Relaxed surfaces of Y4Ni3Ge (Pmm2)

Miller indices refer to the conventional cell with roughly a = 4.0 Å, b = 4.1 Å, c = 10.4 Å. A slab's termination, or an adsorbate's site, needn't be the most stable one. Unless it was free, the lattice is the bulk crystal's, which may come from another functional.

A (001) slab (1 Ge, 3 Ni and 4 Y atoms), relaxed in RPBE with the first 4 atoms held:
8
Lattice="3.9854 0 0 0 4.1302 0 0 0 23.5272" pbc="T T F"
Y 0 0 6.524
Ge 1.993 2.065 7.095
Ni 1.993 0 8.678
Y 0 2.065 9.416
Y 1.993 0 11.723
Ni 0 2.065 12.55
Ni 0 0 13.872
Y 1.993 2.065 14.599

A (001) slab with CO added as an adsorbate (1 C, 2 Ge, 6 Ni, 1 O and 8 Y atoms), relaxed in RPBE with the first 8 atoms held:
18
Lattice="3.9854 4.1302 0 -3.9854 4.1302 0 0 0 23.5272" pbc="T T F"
Y 0 0 6.524
Y 0 4.13 6.524
Ge -1.993 2.065 7.095
Ge 1.993 2.065 7.095
Ni -1.993 4.13 8.678
Ni 1.993 4.13 8.678
Y 0 2.065 9.416
Y 0 6.195 9.416
Y -2.03 4.13 11.74
Y 2.028 4.13 11.74
Ni -0.001 1.998 12.578
Ni -0.001 6.263 12.579
Ni -0.002 4.131 13.804
Ni 3.984 4.131 14.264
Y -1.994 2.066 14.61
Y 1.991 2.065 14.61
C -0.002 0.002 16.018
O 3.982 4.133 17.214

A (001) slab with CO added as an adsorbate (1 C, 2 Ge, 6 Ni, 1 O and 8 Y atoms), relaxed in RPBE with the first 8 atoms held:
18
Lattice="3.9854 4.1302 0 -3.9854 4.1302 0 0 0 23.5272" pbc="T T F"
Y 0 0 6.524
Y 0 4.13 6.524
Ge -1.993 2.065 7.095
Ge 1.993 2.065 7.095
Ni -1.993 4.13 8.678
Ni 1.993 4.13 8.678
Y 0 2.065 9.416
Y 0 6.195 9.416
Y -2.015 4.119 11.75
Y 2.015 4.119 11.75
Ni 0 2.009 12.542
Ni 0 6.107 12.466
Ni 0 4.13 13.776
Ni 0 8.053 13.899
Y -1.854 2.061 14.736
Y 1.854 2.061 14.736
C 0 0.325 15.575
O 0 1.416 16.278

A (001) slab (2 Ge, 6 Ni and 8 Y atoms), relaxed in RPBE with the first 8 atoms held:
16
Lattice="3.9854 4.1302 0 -3.9854 4.1302 0 0 0 23.5272" pbc="T T F"
Y 0 0 6.524
Y 0 4.13 6.524
Ge -1.993 2.065 7.095
Ge 1.993 2.065 7.095
Ni -1.993 4.13 8.678
Ni 1.993 4.13 8.678
Y 0 2.065 9.416
Y 0 6.195 9.416
Y -1.993 4.13 11.721
Y 1.993 4.13 11.721
Ni 0 2.065 12.547
Ni 0 6.195 12.547
Ni 0 0 13.871
Ni 0 4.13 13.87
Y -1.993 2.065 14.601
Y 1.992 2.065 14.601
